Relaxed point defects in V4C (I41/amd)

Each is one defect in a periodic cell, named by the atoms that it adds and removes. Nearby atoms may have rearranged, and its site needn't be the most stable one. Unless it was free, the lattice is the bulk crystal's, which may come from another functional.

One interstitial S atom (C16SV64), relaxed in r2SCAN with the lattice free:
81
Lattice="-6.5226 6.5147 -5.4602 -6.6649 -6.6659 5.4497 -6.5134 6.5629 5.5074" pbc="T T T"
V -7.903 4.754 -2.937
V -5.429 5.022 -2.928
C -9.812 8.114 -2.047
V -9.969 3.505 -1.578
V -9.782 6.125 -1.574
V -6.583 3.522 -1.158
V -6.549 6.159 -1.141
C -6.604 1.523 -0.663
V -11.209 1.449 -0.198
V -4.612 1.504 -0.218
V -8.599 1.608 -0.242
V -1.987 1.69 -0.223
V -11.132 8.039 -0.208
V -8.503 8.203 -0.217
V -11.171 4.796 0.211
V -8.549 4.841 0.212
C -13.164 4.813 0.659
C -6.562 4.85 0.691
C -13.13 11.431 0.709
V -13.363 0.197 1.126
V -6.709 0.182 1.215
V -13.082 2.807 1.164
V -6.505 2.858 1.157
V -13.209 6.796 1.169
V -13.058 9.432 1.203
V -9.615 0.322 1.549
V -3.352 0.293 1.569
V -9.881 2.882 1.57
V -3.275 2.921 1.565
V -9.865 6.798 1.574
V -9.788 9.281 1.553
S -9.995 -1.824 1.991
C -3.338 -1.698 2.012
C -9.866 4.843 2.068
V -7.828 -2.055 2.471
V -5.294 -1.693 2.515
V -14.466 4.728 2.527
V -7.872 4.814 2.527
V -11.864 4.923 2.514
V -5.25 4.949 2.525
C -7.971 -0.105 2.74
V -14.495 1.44 2.919
V -11.866 1.517 2.923
V -5.267 1.626 2.939
V -7.902 1.825 3.021
V -14.425 8.091 2.971
V -11.823 8.071 2.977
C -16.419 8.079 3.445
C -9.826 8.101 3.442
C -9.915 1.628 3.463
V -9.99 -3.169 3.934
V -9.653 -0.366 3.934
V -16.53 3.438 3.871
V -9.975 3.58 3.909
V -16.372 6.083 3.894
V -9.769 6.139 3.902
V -6.665 -0.358 4.245
V -6.655 -3.038 4.314
V -13.16 3.455 4.278
V -6.53 3.606 4.339
V -13.131 6.11 4.306
V -6.519 6.232 4.315
C -6.662 -5.02 4.761
C -13.177 1.475 4.757
C -6.59 1.614 4.817
V -11.199 1.442 5.266
V -8.573 1.712 5.333
V -15.055 4.707 5.562
V -17.843 4.759 5.586
V -11.244 -1.776 5.651
V -8.632 -1.766 5.69
V -11.149 4.82 5.697
V -8.563 4.902 5.696
C -13.105 4.774 6.129
V -13.277 0.176 6.629
V -13.008 2.767 6.588
V -9.931 0.239 7.057
V -9.871 2.873 7.076
C -9.934 -1.755 7.51
V -14.492 1.429 8.422
V -11.878 1.562 8.429
